Relaxed structures from a DFT study of these cases:
- Mo(CO)6 adsorbed on a full inhibitor layer of hexanethiol (bound by HexSH → C6H13S* + ½ H2; 6.1 per nm²) on bare W(110)
- the reaction [C6H13S]* + Mo(CO)6 → [C6H13S]Mo(CO)5* + CO at a full inhibitor layer of hexanethiol (bound by HexSH → C6H13S* + ½ H2; 6.1 per nm²) on bare W(110)
- the reaction Mo(CO)6 → Mo(CO)5* + CO* at a full inhibitor layer of hexanethiol (bound by HexSH → C6H13S* + ½ H2; 6.1 per nm²) on bare W(110)
- Mo(CO)6 adsorbed on a full inhibitor layer of hexanethiol (bound by HexSH → C6H13S* + ½ H2; 6.1 per nm²), less one molecule per cell, on bare W(110)
- the reaction Mo(CO)6 → Mo(CO)5* + CO* at a full inhibitor layer of hexanethiol (bound by HexSH → C6H13S* + ½ H2; 6.1 per nm²), less one molecule per cell, on bare W(110)
- the reaction [C6H13S]* + Mo(CO)6 → [C6H13S]Mo(CO)5* + CO at a full inhibitor layer of hexanethiol (bound by HexSH → C6H13S* + ½ H2; 6.1 per nm²), less one molecule per cell, on bare W(110)

They can include metastable forms and reference structures, such as a clean host or a free molecule. Learned potentials proposed many of the starting structures, and made any amorphous part.

A slab (C53H104MoO5S8W84), relaxed in r2SCAN+rVV10 with the first 42 atoms held:
255
Lattice="12.9382 0 0 -5.9863 11.47 0 0 0 35" pbc="T T F"
W 3.862 0.273 6
W 11.586 0.819 6
W 6.373 1.365 6
W 1.159 1.912 6
W 8.883 2.458 6
W 3.669 3.004 6
W -1.545 3.55 6
W 6.179 4.096 6
W 0.965 4.643 6
W 8.69 5.189 6
W 3.476 5.735 6
W -1.738 6.281 6
W 5.986 6.827 6
W 0.772 7.374 6
W 8.497 7.92 6
W 3.283 8.466 6
W -1.931 9.012 6
W 5.793 9.558 6
W 0.579 10.104 6
W -4.635 10.651 6
W 3.09 11.197 6
W 0 0 8.235
W 7.724 0.546 8.235
W 2.51 1.092 8.235
W 10.235 1.639 8.235
W 5.021 2.185 8.235
W -0.193 2.731 8.235
W 7.531 3.277 8.235
W 2.317 3.823 8.235
W 10.042 4.37 8.235
W 4.828 4.916 8.235
W -0.386 5.462 8.235
W 7.338 6.008 8.235
W 2.124 6.554 8.235
W -3.09 7.101 8.235
W 4.635 7.647 8.235
W -0.579 8.193 8.235
W 7.145 8.739 8.235
W 1.931 9.285 8.235
W -3.283 9.832 8.235
W 4.441 10.378 8.235
W -0.772 10.924 8.235
W 11.569 0.823 10.431
W 1.131 1.954 10.444
W -1.571 3.576 10.444
W 0.591 10.092 10.427
W 3.885 0.262 10.455
W 6.369 1.349 10.468
W 8.865 2.465 10.455
W 3.674 2.992 10.543
W 6.157 4.089 10.503
W 0.959 4.656 10.486
W 8.68 5.186 10.451
W 3.475 5.692 10.507
W -1.755 6.287 10.454
W 6.014 6.822 10.471
W 0.778 7.369 10.48
W 8.501 7.937 10.486
W 3.309 8.463 10.46
W -1.918 9.003 10.452
W 5.813 9.556 10.493
W -4.643 10.657 10.472
W 3.094 11.182 10.479
W 7.729 0.54 12.584
W 2.469 1.061 12.598
W -0.3 2.698 12.589
W 10.017 4.339 12.6
W 2.168 6.61 12.579
W 4.641 7.653 12.622
W -0.553 8.176 12.587
W 4.48 10.462 12.634
W 12.887 0.022 12.658
W 10.221 1.66 12.661
W 7.54 3.269 12.66
W 7.338 6.019 12.652
W -3.084 7.071 12.671
W -3.221 9.779 12.712
W -0.737 10.913 12.696
W 5.037 2.137 12.796
W 4.856 4.953 12.801
W -0.407 5.508 12.762
W 7.146 8.813 12.819
W 1.919 9.327 12.768
W 2.154 3.826 12.942
C 0.886 1.453 14.044
C 3.579 0.179 14.102
O 4.84 0.598 14.43
O 0.751 2.773 14.39
C -3.193 8.75 14.419
S 3.711 8.959 14.369
S 8.583 1.958 14.475
S 3.971 3.482 14.463
S 1.281 5.493 14.516
S -2.173 5.588 14.504
S 0.227 9.407 14.539
S 6.13 6.005 14.745
Mo -4.317 11.304 15.022
S 6.877 9.59 15.232
O -3.108 8.305 15.517
H 2.2 11.387 15.728
H 6.259 3.846 15.899
H 9.559 4.04 15.921
H 7.79 4.706 15.902
C 7.979 0.966 15.953
H 6.896 1.112 15.97
H 0.396 7.541 16.008
H -1.64 3.92 16.144
C 10.464 4.624 16.083
C 6.723 4.816 16.078
H 4.27 7.5 16.102
H -1.181 8.336 16.115
C 3.589 8.356 16.106
C -0.105 8.499 16.129
H 2.569 7.98 16.177
C 3.771 3.426 16.292
H 0.757 4.032 16.304
C 0.822 5.121 16.283
H 2.687 3.38 16.391
H -0.186 5.519 16.351
C 0.96 0.961 16.451
H 4.248 1.345 16.529
H 7.947 7.827 16.494
C -3.06 10.839 16.49
H 4.127 4.393 16.647
C 7.151 8.535 16.718
H 6.223 7.981 16.841
H 4.898 9.8 17.007
C 4.39 2.277 17.063
H 9.735 1.186 17.175
C 8.671 1.45 17.216
H 5.467 2.417 17.173
H 8.63 2.545 17.244
H 2.739 5.536 17.23
H 9.497 6.198 17.186
C 3.928 9.339 17.204
H 3.202 10.154 17.226
O 0.493 1.654 17.265
C -2.574 5.538 17.292
H -1.709 6.209 17.335
H 0.011 10.289 17.312
C 1.672 5.675 17.405
C 0.326 9.244 17.375
O -2.318 10.678 17.366
C 6.443 5.399 17.461
H 5.475 5.918 17.452
H 1.52 6.751 17.501
H 1.415 9.25 17.457
H 7.184 6.174 17.661
H -4.534 9.884 17.801
C 7.468 9.355 17.953
H 6.709 10.133 18.099
H 2.675 1.861 18.276
C 3.691 2.235 18.428
C 8.036 0.909 18.495
H 6.982 1.207 18.525
H 4.653 7.767 18.482
C 3.929 8.589 18.537
H 2.042 11.284 18.482
H 7.28 3.725 18.565
H 5.538 3.822 18.621
H -1.925 3.924 18.57
H 1.398 3.911 18.612
H 9.296 4.247 18.637
C 6.442 4.427 18.641
C 10.273 4.736 18.589
H -0.061 7.528 18.63
C -0.272 8.605 18.629
H -1.363 8.699 18.595
C 1.255 4.992 18.705
H 2.954 8.107 18.677
H 3.57 3.262 18.803
H 0.177 5.134 18.848
H 8.306 7.692 19.013
H 4.549 0.4 19.164
C 7.601 8.508 19.209
H 6.647 8.028 19.45
C 4.359 1.416 19.521
H 9.798 1.109 19.724
H 5.209 9.924 19.652
C 8.738 1.394 19.759
H 5.333 1.85 19.773
H 8.73 2.489 19.784
H 3.073 5.358 19.811
H -1.457 6.005 19.846
C 4.232 9.441 19.76
H 3.501 10.252 19.829
C 1.99 5.51 19.931
C -2.46 5.563 19.854
H -3.153 6.413 19.864
H 1.361 9.147 19.92
C 0.265 9.207 19.921
C 6.501 5.157 19.977
H 5.749 5.957 19.979
H 1.848 6.595 20.014
H 0.026 10.277 19.959
H 7.471 5.658 20.082
H -3.831 9.663 20.226
C -4.85 9.298 20.417
H 2.507 0.963 20.506
H 7.469 10.196 20.55
C 3.49 1.369 20.772
C 8.11 0.864 21.043
H 10.922 3.835 21.049
H 4.93 7.805 20.965
C 4.205 8.623 21.046
H 2.154 11.24 21.042
H 7.045 1.123 21.055
H 3.311 2.394 21.12
H 6.938 3.397 21.133
H 1.631 3.756 21.115
H 5.245 3.839 21.118
C 10.297 4.734 21.12
H -0.06 7.44 21.093
H 3.226 8.139 21.142
C 6.259 4.255 21.18
H 9.263 4.373 21.157
C 1.514 4.841 21.212
C -0.264 8.514 21.171
H -1.357 8.605 21.204
H 0.437 5.014 21.32
H 8.618 7.538 21.514
H -1.711 10.992 21.571
C 8.065 8.466 21.692
C 4.098 0.549 21.897
H 7.034 8.159 21.899
H 5.058 0.966 22.215
H 5.455 9.961 22.209
H 9.857 1.187 22.287
C 8.784 1.396 22.301
C 4.494 9.446 22.293
H 8.664 2.478 22.387
H 3.321 5.16 22.366
C -2.317 5.479 22.408
H -1.273 5.8 22.43
H 3.726 10.206 22.448
C 6.439 4.981 22.506
C 2.245 5.338 22.45
H -2.931 6.375 22.52
H 1.433 8.913 22.459
C 0.348 9.049 22.459
H 7.462 5.352 22.612
H 5.772 5.845 22.574
H 2.1 6.413 22.586
H 0.154 10.117 22.577
H 3.445 0.511 22.771
H -3.241 9.422 22.752
C -4.296 9.184 22.902
H -4.821 10.126 23.086
H 8.367 0.942 23.203
H 4.529 8.821 23.188
H -2.488 4.848 23.284
H -0.052 8.536 23.336
H 6.229 4.329 23.356
H 1.894 4.839 23.355
H -4.377 8.577 23.807
